Relaxed surfaces of Gd2TiO5 (Pnma)

Miller indices refer to the conventional cell with roughly a = 10.5 Å, b = 3.7 Å, c = 11.3 Å. A slab's termination, or an adsorbate's site, needn't be the most stable one. Unless it was free, the lattice is the bulk crystal's, which may come from another functional.

A (101) slab with Ti2O4 beyond the crystal's formula (16 Gd, 44 O and 10 Ti atoms), relaxed in r2SCAN+rVV10:
70
Lattice="3.7344 0 0 0 15.3881 0 0 0 32.9252" pbc="T T F"
O 1.386 7.041 7.694
Ti 3.288 7.43 8.128
O 3.588 9.226 8.129
O 0.811 12.28 8.785
Ti 0.606 10.484 9.267
Gd 2.703 13.258 9.721
O 3.079 6.923 9.828
O 2.664 10.976 9.883
O 0.883 14.795 9.962
O 0.955 2.598 10.279
O 0.878 9.56 10.876
Ti 0.927 0.871 10.994
Gd 2.832 3.613 11.148
Gd 1.055 7.227 11.324
O 2.808 1.262 11.449
O 0.994 5 11.768
O 2.787 12.809 11.918
Gd 2.758 10.403 12.1
O 2.883 8.075 12.391
O 0.945 0.191 12.8
Gd 0.931 13.312 13.291
O 2.846 3.332 13.401
O 0.913 10.955 13.427
Gd 2.814 1.041 13.836
O 0.998 7.023 13.77
Gd 0.981 4.664 14.076
Ti 2.857 7.451 14.175
O 2.81 14.167 14.474
O 2.854 5.755 15.031
O 2.831 8.922 15.172
O 0.95 1.372 15.301
O 0.951 12.77 15.617
Gd 0.958 10.346 15.651
Ti 2.817 13.154 16.08
O 0.959 4.069 16.348
O 2.826 11.32 16.578
Ti 0.95 2.234 16.845
O 2.819 2.618 17.309
Gd 2.825 5.042 17.274
O 2.817 14.016 17.625
O 0.964 6.466 17.753
O 0.986 9.633 17.894
O 0.943 1.221 18.451
Ti 0.989 7.937 18.75
Gd 2.848 10.724 18.849
Gd 0.947 14.348 19.089
O 2.865 8.365 19.155
O 2.779 4.433 19.498
O 0.978 12.056 19.525
Gd 2.798 2.076 19.634
O 2.812 15.197 20.125
O 1.015 7.313 20.534
Gd 0.891 4.985 20.826
O 0.92 2.578 21.007
O 2.861 10.389 21.157
O 0.941 14.127 21.476
Gd 2.921 8.161 21.601
Gd 0.964 11.775 21.777
Ti 2.793 14.518 21.931
O 2.744 5.828 22.05
O 2.822 12.791 22.646
O 2.75 0.593 22.964
O 0.797 4.411 23.041
O 1.209 8.465 23.096
Gd 0.836 2.13 23.204
Ti 2.471 4.905 23.659
O 2.678 3.108 24.141
O 1.714 6.161 24.795
Ti 1.415 7.957 24.796
O 3.249 8.345 25.23

A (101) slab (32 Gd, 80 O and 16 Ti atoms), relaxed in r2SCAN+rVV10:
128
Lattice="7.4687 0 0 0 15.3881 0 0 0 32.9252" pbc="T T F"
O 4.809 9.58 7.866
O 0.921 12.427 8.773
O 4.685 12.476 8.832
Ti 4.697 10.575 9.181
Ti 0.925 10.676 9.231
O 2.731 10.958 9.662
Gd 2.843 13.391 9.693
Gd 6.5 13.39 9.742
O 6.614 10.971 9.756
O 0.934 14.887 9.945
O 4.67 14.903 9.963
O 0.978 2.684 10.344
O 4.625 2.692 10.347
O 2.792 6.182 10.456
O 0.949 9.509 10.717
O 4.66 9.532 10.84
Ti 0.963 0.947 11.013
Ti 4.637 0.962 11.028
Gd 2.803 3.946 11.096
Gd 6.536 3.585 11.279
Gd 1.097 7.19 11.445
Gd 4.497 7.227 11.404
O 2.8 1.234 11.473
O 6.536 1.288 11.481
O 2.81 12.812 11.831
O 0.73 5.027 11.905
O 4.881 5.041 11.897
O 6.528 12.779 11.873
Gd 6.515 10.347 12.024
Gd 2.823 10.444 11.975
O 6.541 7.961 12.269
O 2.792 8.19 12.485
O 0.93 0.207 12.821
O 4.672 0.218 12.828
Gd 0.934 13.318 13.248
O 0.952 10.933 13.338
O 4.653 10.952 13.349
Gd 4.669 13.328 13.254
O 2.804 3.419 13.391
O 6.534 3.291 13.552
Gd 2.799 1.082 13.823
O 0.964 7.044 13.807
O 4.637 7.054 13.799
Gd 6.537 1.028 13.876
Gd 0.924 4.649 14.143
Gd 4.68 4.657 14.138
Ti 6.531 7.437 14.11
Ti 2.804 7.454 14.285
O 6.537 14.141 14.429
O 2.799 14.161 14.42
O 6.534 8.966 15.012
O 2.797 5.773 15.119
O 6.539 5.805 15.074
O 0.954 1.386 15.344
O 4.648 1.365 15.35
O 2.8 8.888 15.308
Gd 0.936 10.344 15.59
Gd 4.665 10.352 15.584
O 0.933 12.766 15.562
O 4.669 12.761 15.56
Ti 6.534 13.141 16.039
Ti 2.802 13.162 16.034
O 0.93 4.085 16.416
O 4.672 4.06 16.409
O 2.797 11.328 16.517
O 6.539 11.303 16.51
Ti 0.935 2.247 16.887
Ti 4.666 2.227 16.892
Gd 2.804 5.036 17.342
Gd 6.533 5.044 17.336
O 2.8 2.628 17.366
O 6.536 2.622 17.364
O 4.669 6.499 17.621
O 2.821 14.023 17.576
O 6.514 14.002 17.583
O 4.672 9.616 17.808
O 0.935 6.424 17.911
O 0.93 9.584 17.853
O 0.932 1.248 18.498
O 4.669 1.227 18.506
Ti 4.665 7.935 18.642
Ti 0.937 7.951 18.816
Gd 2.789 10.731 18.787
Gd 6.545 10.74 18.783
Gd 0.932 14.36 19.05
O 2.832 8.334 19.127
O 6.505 8.344 19.12
Gd 4.67 14.307 19.103
O 0.935 12.097 19.374
O 4.664 11.97 19.536
O 2.815 4.437 19.577
O 6.518 4.456 19.588
Gd 2.8 2.06 19.672
Gd 6.535 2.071 19.678
O 2.796 15.17 20.098
O 6.539 15.181 20.105
O 4.677 7.2 20.441
O 0.927 7.427 20.657
Gd 4.644 4.944 20.947
Gd 0.953 5.042 20.906
O 2.588 10.348 21.029
O 6.739 10.361 21.021
O 0.941 2.611 21.055
O 4.66 2.576 21.092
O 0.933 14.1 21.444
Gd 2.971 8.163 21.522
Gd 6.372 8.199 21.481
O 4.669 14.157 21.453
Gd 0.933 11.804 21.647
Gd 4.665 11.443 21.83
Ti 2.831 14.426 21.898
Ti 6.506 14.442 21.912
O 2.81 5.857 22.086
O 6.519 5.88 22.21
O 4.677 9.207 22.471
O 2.844 12.697 22.579
O 6.491 12.705 22.582
O 2.798 0.486 22.963
O 6.534 0.502 22.981
Gd 0.968 2.001 23.186
Gd 4.625 1.995 23.23
O 0.854 4.423 23.176
O 4.737 4.425 23.256
Ti 6.539 4.713 23.695
Ti 2.774 4.813 23.745
O 2.784 2.912 24.094
O 6.547 2.962 24.153
O 2.688 5.807 25.063

A (101) slab with Gd6O10 beyond the crystal's formula (30 Gd, 70 O and 12 Ti atoms), relaxed in r2SCAN+rVV10:
112
Lattice="7.4687 0 0 0 15.3881 0 0 0 29.0308" pbc="T T F"
O 0.966 15.075 7.759
O 4.614 15.09 7.756
Gd 6.519 14.155 8.069
O 0.773 2.739 8.477
O 4.815 2.74 8.477
O 6.547 6.359 8.482
Ti 0.981 0.976 8.973
Ti 4.606 0.981 8.979
O 4.668 9.641 8.99
O 0.944 9.758 9.013
Gd 6.525 4.157 9.109
O 6.529 0.693 9.278
Gd 2.797 3.674 9.322
O 2.793 1.406 9.489
Gd 0.77 7.32 9.542
Gd 4.837 7.389 9.486
O 6.521 12.851 9.819
O 1.134 5.125 9.928
O 4.452 5.128 9.912
Gd 6.434 10.518 10.039
Gd 2.909 10.412 10.164
O 2.829 12.608 10.226
O 2.792 7.973 10.353
O 6.55 8.275 10.606
O 0.984 0.203 10.798
O 4.613 0.221 10.81
O 6.537 3.397 11.325
Gd 0.997 13.309 11.286
O 0.844 10.851 11.406
Gd 4.612 13.345 11.365
O 4.788 10.978 11.538
O 2.792 3.336 11.555
Gd 6.539 1.036 11.772
Gd 2.791 1.063 11.904
O 0.899 7.075 11.893
O 4.704 7.096 11.875
Gd 4.665 4.665 12.144
Gd 0.93 4.66 12.169
Ti 2.807 7.455 12.174
Ti 6.531 7.479 12.375
O 6.548 14.19 12.493
O 2.789 14.225 12.573
O 2.812 5.788 13.073
O 6.521 5.75 13.133
O 2.817 8.991 13.076
O 0.852 1.393 13.348
O 4.746 1.421 13.311
O 6.528 8.849 13.476
O 0.942 12.717 13.566
Gd 0.929 10.335 13.659
Gd 4.679 10.359 13.719
O 4.661 12.826 13.713
Ti 2.781 13.157 14.141
Ti 6.556 13.18 14.102
O 0.924 4.048 14.421
O 4.674 4.081 14.42
O 2.795 11.309 14.601
O 6.545 11.342 14.6
Ti 0.913 2.211 14.919
Ti 4.688 2.234 14.88
O 2.807 2.564 15.308
Gd 2.79 5.031 15.302
Gd 6.54 5.055 15.362
O 6.527 2.674 15.455
O 0.941 6.541 15.545
O 2.723 13.969 15.71
O 6.617 13.998 15.673
O 4.652 6.4 15.945
O 0.948 9.64 15.888
O 4.657 9.603 15.948
O 4.68 1.165 16.448
O 0.921 1.201 16.528
Ti 0.937 7.911 16.646
Ti 4.661 7.935 16.847
Gd 2.803 10.725 16.877
Gd 6.539 10.731 16.853
O 2.765 8.295 17.146
O 6.57 8.316 17.128
Gd 4.678 14.327 17.117
Gd 0.93 14.354 17.249
O 2.681 4.412 17.483
O 4.677 12.055 17.466
O 6.625 4.539 17.615
Gd 2.857 2.046 17.656
Gd 6.471 2.081 17.735
O 0.932 11.993 17.696
O 2.856 15.17 18.211
O 6.484 15.187 18.223
O 0.919 7.115 18.415
O 4.677 7.417 18.668
O 4.64 2.782 18.795
Gd 4.56 4.979 18.857
Gd 1.035 4.873 18.982
O 3.017 10.262 19.109
O 6.335 10.266 19.093
O 0.948 2.54 19.202
Gd 2.631 8.001 19.535
Gd 6.698 8.071 19.479
O 4.676 13.985 19.532
Gd 4.672 11.717 19.699
O 0.94 14.697 19.743
Gd 0.944 11.233 19.912
O 6.525 5.633 20.009
O 2.8 5.749 20.032
Ti 2.862 14.41 20.041
Ti 6.488 14.414 20.048
O 0.922 9.032 20.539
O 2.654 12.651 20.544
O 6.696 12.651 20.544
Gd 0.95 1.235 20.952
O 2.855 0.301 21.264
O 6.503 0.315 21.262

A (101) slab with Ti2O4 beyond the crystal's formula (20 Gd, 54 O and 12 Ti atoms), relaxed in r2SCAN+rVV10:
86
Lattice="7.4687 0 0 0 15.3881 0 0 0 25.5661" pbc="T T F"
O 6.763 3.256 7.078
O 1.55 6.171 7.68
O 4.859 6.374 7.928
Gd 0.898 4.011 8.197
Gd 5.17 3.978 8.208
O 0.189 8.93 8.33
O 4.844 9.02 8.376
Ti 6.147 7.743 8.529
Ti 3.026 6.357 8.603
O 0.839 12.147 8.909
O 4.614 12.212 8.973
O 3.058 4.563 9.059
O 6.754 4.76 9.378
Ti 0.726 10.3 9.41
Ti 4.562 10.403 9.512
Gd 2.719 13.111 9.739
O 2.701 10.668 9.792
Gd 6.5 13.165 9.796
O 6.449 10.826 10.005
O 0.956 14.773 10.016
O 4.695 14.801 9.998
O 4.794 2.637 10.149
O 1.033 2.631 10.167
O 2.767 7.073 10.25
O 6.33 7.389 10.218
Ti 0.988 0.887 10.991
Ti 4.748 0.888 10.985
O 0.863 9.546 11.139
Gd 2.875 3.705 11.242
O 4.59 9.612 11.226
Gd 6.597 3.694 11.318
O 2.897 1.337 11.435
O 6.621 1.328 11.464
Gd 0.869 7.254 11.641
Gd 4.567 7.269 11.763
O 2.809 12.686 11.892
O 0.981 4.997 11.956
O 4.684 4.999 12.014
O 6.559 12.746 11.97
Gd 2.721 10.377 12.236
Gd 6.495 10.373 12.291
O 1.008 0.223 12.772
O 4.775 0.205 12.781
O 2.695 8.113 12.802
O 6.462 8.095 12.811
Gd 0.975 13.333 13.293
Gd 4.749 13.329 13.348
O 2.786 3.32 13.569
O 6.489 3.321 13.627
O 0.911 10.961 13.614
O 4.661 11.02 13.691
Gd 2.903 1.049 13.82
Gd 6.601 1.065 13.942
O 0.849 6.99 14.119
O 4.573 6.982 14.149
Gd 0.872 4.624 14.266
Gd 4.595 4.613 14.342
O 2.88 14.095 14.358
O 6.607 14.16 14.444
Ti 2.722 7.431 14.598
Ti 6.482 7.432 14.592
O 4.703 1.246 15.333
O 1.14 0.93 15.365
O 2.675 5.682 15.434
O 6.437 5.688 15.416
O 2.774 8.905 15.585
O 6.514 8.934 15.567
O 1.021 12.881 15.579
Gd 0.969 10.542 15.787
Gd 4.751 10.596 15.845
O 4.769 13.038 15.792
Ti 2.908 13.304 16.071
O 0.715 3.558 16.205
Ti 6.744 13.407 16.174
O 4.412 3.756 16.524
O 2.856 11.494 16.611
O 6.63 11.559 16.674
Ti 4.444 1.962 16.98
Ti 1.323 0.576 17.055
O 2.626 14.687 17.207
O 7.281 14.777 17.253
Gd 2.3 4.34 17.375
Gd 6.571 4.308 17.387
O 2.61 1.945 17.655
O 5.919 2.148 17.903
O 0.706 5.063 18.506

A (101) slab with Gd2TiO3 beyond the crystal's formula (16 Gd, 38 O and 8 Ti atoms), relaxed in r2SCAN+rVV10:
62
Lattice="3.7344 0 0 0 15.3881 0 0 0 30.8868" pbc="T T F"
O 0.934 12.454 7.724
Ti 0.934 10.672 8.292
O 2.801 10.946 8.69
Gd 2.801 13.347 8.674
O 0.934 14.868 8.962
O 0.934 2.647 9.306
O 0.934 9.509 9.816
Ti 0.934 0.922 10.015
Gd 2.801 3.659 10.165
Gd 0.934 7.23 10.388
O 2.801 1.295 10.47
O 0.934 5.024 10.827
O 2.801 12.789 10.837
Gd 2.801 10.394 10.985
O 2.801 8.038 11.345
O 0.934 0.206 11.809
Gd 0.934 13.305 12.224
O 0.934 10.941 12.35
O 2.801 3.347 12.44
Gd 2.801 1.045 12.847
O 0.934 7.05 12.774
Gd 0.934 4.662 13.108
Ti 2.801 7.45 13.182
O 2.801 14.147 13.405
O 2.801 5.78 14.061
O 2.801 8.933 14.148
O 0.934 1.359 14.33
Gd 0.934 10.356 14.582
O 0.934 12.768 14.551
Ti 2.801 13.156 15.02
O 0.934 4.065 15.37
O 2.801 11.325 15.519
Ti 0.934 2.233 15.868
O 2.801 2.621 16.338
Gd 2.801 5.034 16.307
O 2.801 14.03 16.558
O 0.934 6.456 16.741
O 0.934 9.61 16.828
O 0.934 1.242 17.484
Ti 0.934 7.939 17.707
Gd 2.801 10.727 17.781
Gd 0.934 14.344 18.042
O 2.801 8.339 18.115
O 0.934 12.042 18.449
O 2.801 4.448 18.539
Gd 2.801 2.085 18.664
O 2.801 15.183 19.079
O 0.934 7.352 19.543
Gd 0.934 4.995 19.903
O 0.934 2.6 20.051
O 2.801 10.365 20.062
O 0.934 14.095 20.418
Gd 2.801 8.159 20.501
Gd 0.934 11.73 20.724
Ti 2.801 14.467 20.874
O 2.801 5.88 21.073
O 2.801 12.742 21.582
O 2.801 0.521 21.927
Gd 0.934 2.042 22.215
O 0.934 4.443 22.199
Ti 2.801 4.717 22.597
O 2.801 2.935 23.164
